Relaxed structures: GaAs/Al0.6875Ga0.3125As0.375P0.625 on GaAs(001)

Each layer is strained to the substrate's lattice, and an alloy is one quasirandom cell.

A superlattice of the two layers (Al18As33Ga30P15), relaxed in r2SCAN:
96
Lattice="7.9917 0 0 0 7.9917 0 0 0 33.1927" pbc="T T T"
Ga 0 4 0.711
Ga 3.996 4.032 0.742
Ga 0 7.989 0.683
Ga 3.996 7.954 0.706
As 1.99 4.003 2.134
As 6.001 4.003 2.135
As 1.992 7.985 2.111
As 5.999 7.985 2.111
Ga 1.997 1.994 3.525
Ga 5.994 1.994 3.526
Ga 1.989 5.998 3.539
Ga 6.002 5.998 3.54
As 0 1.994 4.942
As 3.996 1.995 4.939
As 3.996 5.997 4.942
As 0 5.997 4.958
Ga 0 0.003 6.363
Ga 3.996 0.001 6.357
Ga 0 3.992 6.358
Ga 3.996 3.995 6.353
As 1.999 0.001 7.772
As 5.992 0.001 7.772
As 1.999 3.994 7.771
As 5.993 3.994 7.771
Ga 1.998 1.996 9.186
Ga 5.993 1.996 9.186
Ga 1.998 5.995 9.185
Ga 5.993 5.995 9.185
As 0 1.994 10.601
As 3.996 1.994 10.598
As 0 5.997 10.601
As 3.996 5.997 10.6
Ga 0 0 12.024
Ga 3.996 0.001 12.021
Ga 0 3.995 12.009
Ga 3.996 3.994 12.005
As 1.999 0.002 13.44
As 5.992 0.002 13.44
As 2.001 3.992 13.418
As 5.99 3.992 13.417
Ga 1.997 2.007 14.85
Ga 5.994 2.007 14.85
Ga 2.004 5.983 14.838
Ga 5.987 5.983 14.838
As 0 5.972 16.245
As 0 2.017 16.267
As 3.996 2.021 16.267
As 3.996 5.971 16.265
Ga 3.996 0 17.64
Al 0 7.98 17.623
Al 0 4.007 17.704
Al 3.996 3.995 17.725
P 1.989 4.003 19.042
P 6.002 4.003 19.043
As 1.988 7.984 19.042
As 6.004 7.984 19.043
Al 1.959 2.04 20.394
Al 6.033 2.04 20.394
Al 1.996 5.952 20.421
Al 5.995 5.952 20.423
P 0 2.012 21.746
P 0.001 5.981 21.738
P 3.994 5.979 21.742
As 3.996 2.009 21.763
Al 0 4.002 23.075
Al 3.996 4.048 23.122
Al 3.996 7.937 23.101
Ga 0.001 7.986 23.056
P 1.984 4.012 24.4
P 6.008 4.013 24.401
P 1.984 7.976 24.401
P 6.008 7.975 24.402
Ga 1.994 2.002 25.7
Al 6.001 2.003 25.693
Ga 1.947 5.99 25.743
Ga 6.044 5.99 25.745
As 4.001 2.017 27.107
As 7.989 2.013 27.115
P 0.001 5.98 27.111
As 3.995 5.978 27.113
Al 0.002 7.942 28.437
Ga 3.995 0.001 28.485
Al 0.001 4.047 28.506
Al 3.994 3.997 28.558
P 1.981 4.015 29.858
P 6.011 4.014 29.856
As 1.979 7.976 29.871
As 6.013 7.977 29.869
Al 1.942 2.047 31.198
Al 6.05 2.047 31.197
Al 1.997 5.948 31.253
Al 5.995 5.948 31.252
As 3.996 2.015 32.539
P 0 2.016 32.564
P 0 5.979 32.563
P 3.996 5.975 32.562
